Computed properties of Rb2CdTiO4 (I-4)

Rb2CdTiO4 was built from K2CdTiO4 (I-4; itself a constructed crystal) by replacing K by Rb.

How was it computed?
Structure relaxed by r2SCAN in our DFT code. Relaxed separately: the hybrid HSE06 (our DFT code) and PBEsol (our DFT code).

Computing times, on virtual CPUs of a shared AMD EPYC server
Method | k-points | One run
r2SCAN (our DFT code) | 6×6×6 | 57 s on 1 CPU
r2SCAN (VASP) | 6×6×6 | not given
PBEsol (our DFT code) | 6×6×6 | 35 s on 1 CPU
r2SCAN+D3(BJ) (our DFT code) | 6×6×6 | 29 s on 1 CPU
HSE06 (our DFT code) | 6×6×6 | 63 s on 4 CPUs
DD-r2SCANH (VASP) | 3×3×3 | not given
RPA@r2SCAN (VASP) | n/a | not given
PBEsol+DMFT (w2dynamics) | 8×8×8 | not given
One run is the wall time to compute the 8-atom cell from scratch, at fixed geometry with those k-points, plus any analysis of its bands, orbitals and charges, which differs between methods. One run of DD-r2SCANH (VASP) leaves out the run for its permittivity. The RPA's time for a cell covers about twenty starts of its program, on the primitive cell and several k-meshes, which count as one run. DMFT's k-points and times are for primitive cells, which can have fewer atoms, and one run covers its bands and all the iterations of its loop.

Where are the atoms?
The crystal is tetragonal (I-4). Its primitive cell in fractional coordinates:
a, b, c = 5.884, 5.884, 5.884 Å; α, β, γ = 117.67°, 117.67°, 94.08°
O 0.4945 0.9123 0.1542
O 0.0877 0.2419 0.5822
O 0.7581 0.3403 0.8458
O 0.6597 0.5055 0.4178
Rb 0 0 0
Rb 0.25 0.75 0.5
Ti 0.75 0.25 0.5
Cd 0.5 0.5 0

What does the calculation predict?
Property | Method and value
Band gap (eV) | r2SCAN gives 3.57, HSE06 gives 4.52, PBEsol gives 3.01
Formation energy (eV/atom) | r2SCAN gives −2.250, HSE06 gives −2.109, PBEsol gives −2.079
Volume per atom (Å³) | r2SCAN gives 18.59, HSE06 gives 18.98, PBEsol gives 18.36
Mean static permittivity | PBEsol gives 12.9
Bulk modulus (GPa) | r2SCAN gives 47, HSE06 gives 46, PBEsol gives 45

In r2SCAN the gap is indirect; the valence edge is mainly O p. The hybrid DD-r2SCANH in the program VASP disagrees on the band gap, giving 6.12 eV. Dynamical mean-field theory (PBEsol+DMFT in w2dynamics; U = 4.6 eV and J = 0.57 eV on Ti d; a static U of 8 eV on O p) describes the paramagnet at 600 K. Such results depend on U and J, and a gap is typically 0.6 eV off. The paramagnet is an insulator, whose states are 3% Ti d just below the gap and 71% just above. It has a gap of about 5.0 eV and no large unscreened d moment.

What is known of its stability?
At 0 K, PBEsol finds no imaginary vibration at the zone centre, though the machine-learned potential MACE-MPA-0 finds it unstable, with imaginary vibration in a supercell of 64 atoms (down to 41i cm⁻¹). The RPA's numerical error is about 5 meV per atom in a crystal with a clear gap and 15 in one without, or at times three times that, so it doesn't resolve smaller differences. In RPA@r2SCAN (VASP), at the r2SCAN geometry, this crystal's formation energy from the elements is −2.218 eV/atom.